Relaxed structures from a DFT study of Ta (Im-3m); in compression along [100]

They can include metastable forms, forms that only their symmetry keeps from distorting, and reference structures, such as a clean host or a free molecule. Many lattices were held, and may come from another functional.

The crystal (Ta), relaxed in r2SCAN with its compressive strain held at 0.8% and its other strains free:
{"group": "I4/mmm", "cell": {"a": 3.313, "c": 3.276}, "sites": [["Ta", "2a", 0, 0, 0]]}

The crystal (Ta), relaxed in r2SCAN with its compressive strain held at 2% and its other strains free:
{"group": "I4/mmm", "cell": {"a": 3.329, "c": 3.237}, "sites": [["Ta", "2a", 0, 0, 0]]}

The crystal (Ta), relaxed in r2SCAN with its compressive strain held at 4% and its other strains free:
{"group": "I4/mmm", "cell": {"a": 3.357, "c": 3.171}, "sites": [["Ta", "2a", 0, 0, 0]]}

The crystal (Ta), relaxed in r2SCAN with its compressive strain held at 6% and its other strains free:
{"group": "I4/mmm", "cell": {"a": 3.392, "c": 3.105}, "sites": [["Ta", "2a", 0, 0, 0]]}

The crystal (Ta), relaxed in r2SCAN with its compressive strain held at 8% and its other strains free:
{"group": "I4/mmm", "cell": {"a": 3.433, "c": 3.039}, "sites": [["Ta", "2a", 0, 0, 0]]}

The crystal (Ta), relaxed in r2SCAN with its compressive strain held at 10% and its other strains free:
{"group": "I4/mmm", "cell": {"a": 3.471, "c": 2.973}, "sites": [["Ta", "2a", 0, 0, 0]]}

The crystal (Ta), relaxed in r2SCAN with its compressive strain held at 7% and its other strains free:
{"group": "I4/mmm", "cell": {"a": 3.414, "c": 3.072}, "sites": [["Ta", "2a", 0, 0, 0]]}

The crystal (Ta), relaxed in r2SCAN with its compressive strain held at 5% and its other strains free:
{"group": "I4/mmm", "cell": {"a": 3.372, "c": 3.138}, "sites": [["Ta", "2a", 0, 0, 0]]}

The crystal (Ta), relaxed in r2SCAN with its compressive strain held at 6.5% and its other strains free:
{"group": "I4/mmm", "cell": {"a": 3.403, "c": 3.088}, "sites": [["Ta", "2a", 0, 0, 0]]}

The crystal (Ta), relaxed in r2SCAN with its compressive strain held at 6.25% and its other strains free:
{"group": "I4/mmm", "cell": {"a": 3.397, "c": 3.096}, "sites": [["Ta", "2a", 0, 0, 0]]}

The crystal (Ta), relaxed in r2SCAN with its compressive strain held at 5.54% and its other strains free:
{"group": "I4/mmm", "cell": {"a": 3.382, "c": 3.12}, "sites": [["Ta", "2a", 0, 0, 0]]}

The crystal (Ta), relaxed in PBEsol with its compressive strain held at 0.8% and its other strains free:
{"group": "I4/mmm", "cell": {"a": 3.29, "c": 3.254}, "sites": [["Ta", "2a", 0, 0, 0]]}

The crystal (Ta), relaxed in PBEsol with its compressive strain held at 2% and its other strains free:
{"group": "I4/mmm", "cell": {"a": 3.306, "c": 3.215}, "sites": [["Ta", "2a", 0, 0, 0]]}

The crystal (Ta), relaxed in PBEsol with its compressive strain held at 4% and its other strains free:
{"group": "I4/mmm", "cell": {"a": 3.334, "c": 3.149}, "sites": [["Ta", "2a", 0, 0, 0]]}

The crystal (Ta), relaxed in PBEsol with its compressive strain held at 6% and its other strains free:
{"group": "I4/mmm", "cell": {"a": 3.367, "c": 3.083}, "sites": [["Ta", "2a", 0, 0, 0]]}

The crystal (Ta), relaxed in PBEsol with its compressive strain held at 8% and its other strains free:
{"group": "I4/mmm", "cell": {"a": 3.403, "c": 3.018}, "sites": [["Ta", "2a", 0, 0, 0]]}

The crystal (Ta), relaxed in PBEsol with its compressive strain held at 10% and its other strains free:
{"group": "I4/mmm", "cell": {"a": 3.44, "c": 2.952}, "sites": [["Ta", "2a", 0, 0, 0]]}

The crystal (Ta), relaxed in PBEsol with its compressive strain held at 12% and its other strains free:
{"group": "I4/mmm", "cell": {"a": 3.476, "c": 2.887}, "sites": [["Ta", "2a", 0, 0, 0]]}

The crystal (Ta), relaxed in PBEsol with its compressive strain held at 14% and its other strains free:
{"group": "I4/mmm", "cell": {"a": 3.508, "c": 2.821}, "sites": [["Ta", "2a", 0, 0, 0]]}

The crystal (Ta), relaxed in PBEsol with its compressive strain held at 16% and its other strains free:
{"group": "I4/mmm", "cell": {"a": 3.542, "c": 2.755}, "sites": [["Ta", "2a", 0, 0, 0]]}

The crystal (Ta), relaxed in PBEsol with its compressive strain held at 18% and its other strains free:
{"group": "I4/mmm", "cell": {"a": 3.588, "c": 2.69}, "sites": [["Ta", "2a", 0, 0, 0]]}

The crystal (Ta), relaxed in PBEsol with its compressive strain held at 20% and its other strains free:
{"group": "I4/mmm", "cell": {"a": 3.662, "c": 2.624}, "sites": [["Ta", "2a", 0, 0, 0]]}

The crystal (Ta), relaxed in PBEsol with its compressive strain held at 19% and its other strains free:
{"group": "I4/mmm", "cell": {"a": 3.626, "c": 2.657}, "sites": [["Ta", "2a", 0, 0, 0]]}

The crystal (Ta), relaxed in PBEsol with its compressive strain held at 18.5% and its other strains free:
{"group": "I4/mmm", "cell": {"a": 3.607, "c": 2.673}, "sites": [["Ta", "2a", 0, 0, 0]]}

The crystal (Ta), relaxed in PBEsol with its compressive strain held at 17.52% and its other strains free:
{"group": "I4/mmm", "cell": {"a": 3.576, "c": 2.706}, "sites": [["Ta", "2a", 0, 0, 0]]}

The crystal (Ta), relaxed in PBEsol with its compressive strain held at 16.76% and its other strains free:
{"group": "I4/mmm", "cell": {"a": 3.557, "c": 2.73}, "sites": [["Ta", "2a", 0, 0, 0]]}

The crystal (Ta), relaxed in RPBE with its compressive strain held at 0.8% and its other strains free:
{"group": "I4/mmm", "cell": {"a": 3.348, "c": 3.311}, "sites": [["Ta", "2a", 0, 0, 0]]}

The crystal (Ta), relaxed in RPBE with its compressive strain held at 2% and its other strains free:
{"group": "I4/mmm", "cell": {"a": 3.364, "c": 3.271}, "sites": [["Ta", "2a", 0, 0, 0]]}

The crystal (Ta), relaxed in RPBE with its compressive strain held at 4% and its other strains free:
{"group": "I4/mmm", "cell": {"a": 3.392, "c": 3.204}, "sites": [["Ta", "2a", 0, 0, 0]]}

The crystal (Ta), relaxed in RPBE with its compressive strain held at 8% and its other strains free:
{"group": "I4/mmm", "cell": {"a": 3.468, "c": 3.07}, "sites": [["Ta", "2a", 0, 0, 0]]}

The crystal (Ta), relaxed in RPBE with its compressive strain held at 10% and its other strains free:
{"group": "I4/mmm", "cell": {"a": 3.506, "c": 3.004}, "sites": [["Ta", "2a", 0, 0, 0]]}

The crystal (Ta), relaxed in RPBE with its compressive strain held at 7% and its other strains free:
{"group": "I4/mmm", "cell": {"a": 3.448, "c": 3.104}, "sites": [["Ta", "2a", 0, 0, 0]]}

The crystal (Ta), relaxed in RPBE with its compressive strain held at 5% and its other strains free:
{"group": "I4/mmm", "cell": {"a": 3.408, "c": 3.171}, "sites": [["Ta", "2a", 0, 0, 0]]}

The crystal (Ta), relaxed in RPBE with its compressive strain held at 6% and its other strains free:
{"group": "I4/mmm", "cell": {"a": 3.427, "c": 3.137}, "sites": [["Ta", "2a", 0, 0, 0]]}

The crystal (Ta), relaxed in RPBE with its compressive strain held at 5.5% and its other strains free:
{"group": "I4/mmm", "cell": {"a": 3.417, "c": 3.154}, "sites": [["Ta", "2a", 0, 0, 0]]}
